Relaxed structures: Fm-3m Ir(100) on Cmcm ZrSi2(010)

2 cells of Ir(100) on 1 of ZrSi2(010), with [010] along [001]; the film is strained by −3.9% and −4.4% in the plane and +3.1% along its normal. The learned potential PET-MAD placed the film on the substrate, for up to three pairs of terminations. DFT then relaxed up to 6 Å on each side of the interface, with the rest of the substrate held and the rest of the film rigid, and the same atoms of each slab alone.

The interface (Ir14Si8Zr4), relaxed in r2SCAN+rVV10:
26
Lattice="3.6636 0 0 0 3.682 0 0 0 40.32" pbc="T T F"
Si 2.745 1.839 6.906
Zr 0.913 3.681 7.495
Si 2.746 0.001 9.612
Si 0.916 1.842 9.609
Zr 2.748 1.841 11.76
Si 0.916 0 12.555
Si 2.748 0 14.096
Zr 0.916 1.841 14.891
Si 0.914 0 17.038
Si 2.747 1.841 17.046
Zr 2.745 0.001 19.173
Si 0.913 1.842 20.067
Ir 0.913 0.001 21.635
Ir 2.744 1.842 21.642
Ir 2.744 0 23.657
Ir 0.913 1.841 23.674
Ir 0.913 0.001 25.613
Ir 2.744 1.841 25.615
Ir 2.744 0.001 27.617
Ir 0.913 1.842 27.617
Ir 0.913 0 29.597
Ir 2.744 1.841 29.597
Ir 0.914 1.84 31.568
Ir 2.746 3.681 31.568
Ir 2.748 1.84 33.484
Ir 0.916 3.681 33.484

The strained slab of Fm-3m Ir(100) alone (Ir14), relaxed in r2SCAN+rVV10:
14
Lattice="3.6636 0 0 0 3.682 0 0 0 25.6" pbc="T T F"
Ir 0.912 0.001 6.897
Ir 2.744 1.842 6.897
Ir 2.744 0.001 8.807
Ir 0.912 1.842 8.807
Ir 0.912 0.001 10.828
Ir 2.744 1.842 10.828
Ir 2.744 0.001 12.8
Ir 0.912 1.842 12.8
Ir 0.913 0 14.78
Ir 2.744 1.841 14.78
Ir 0.914 1.84 16.751
Ir 2.746 3.681 16.751
Ir 2.748 1.84 18.667
Ir 0.916 3.681 18.667

The interface (Ir14Si8Zr4), relaxed in r2SCAN+rVV10:
26
Lattice="3.6636 0 0 0 3.682 0 0 0 40.32" pbc="T T F"
Zr 2.744 3.681 7.093
Si 0.914 1.838 7.431
Si 2.747 1.84 9.118
Zr 0.915 3.68 10.026
Si 2.748 0 12.139
Si 0.916 1.841 12.137
Zr 2.748 1.841 14.276
Si 0.916 0 15.071
Si 2.748 0 16.586
Zr 0.916 1.841 17.408
Si 0.916 0 19.561
Si 2.748 1.841 19.565
Ir 2.747 0 21.099
Ir 0.916 1.841 21.711
Ir 0.915 0 23.572
Ir 2.747 1.841 23.583
Ir 2.747 0 25.551
Ir 0.915 1.841 25.57
Ir 0.915 0 27.532
Ir 2.747 1.841 27.532
Ir 0.916 1.84 29.512
Ir 2.748 3.681 29.512
Ir 2.749 1.84 31.484
Ir 0.917 3.681 31.484
Ir 0.919 1.839 33.399
Ir 2.751 3.681 33.399

The interface (Ir14Si8Zr4), relaxed in r2SCAN+rVV10:
26
Lattice="3.6636 0 0 0 3.682 0 0 0 40.32" pbc="T T F"
Si 2.749 0.001 6.923
Si 0.911 1.836 6.921
Zr 2.746 1.838 9.096
Si 0.915 3.68 9.838
Si 2.748 0 11.396
Zr 0.916 1.841 12.191
Si 0.916 0 14.327
Si 2.748 1.841 14.329
Zr 2.748 0 16.459
Si 0.916 1.841 17.267
Si 2.748 1.841 18.857
Zr 0.916 0.001 19.531
Ir 2.747 0.001 21.722
Ir 0.915 1.842 21.701
Ir 2.747 1.842 23.604
Ir 0.915 0.001 23.732
Ir 2.747 0.001 25.671
Ir 0.915 1.842 25.657
Ir 0.915 0.001 27.65
Ir 2.747 1.842 27.65
Ir 2.747 0.001 29.631
Ir 0.916 1.841 29.631
Ir 0.917 0 31.602
Ir 2.749 1.841 31.602
Ir 2.751 0 33.517
Ir 0.919 1.841 33.517
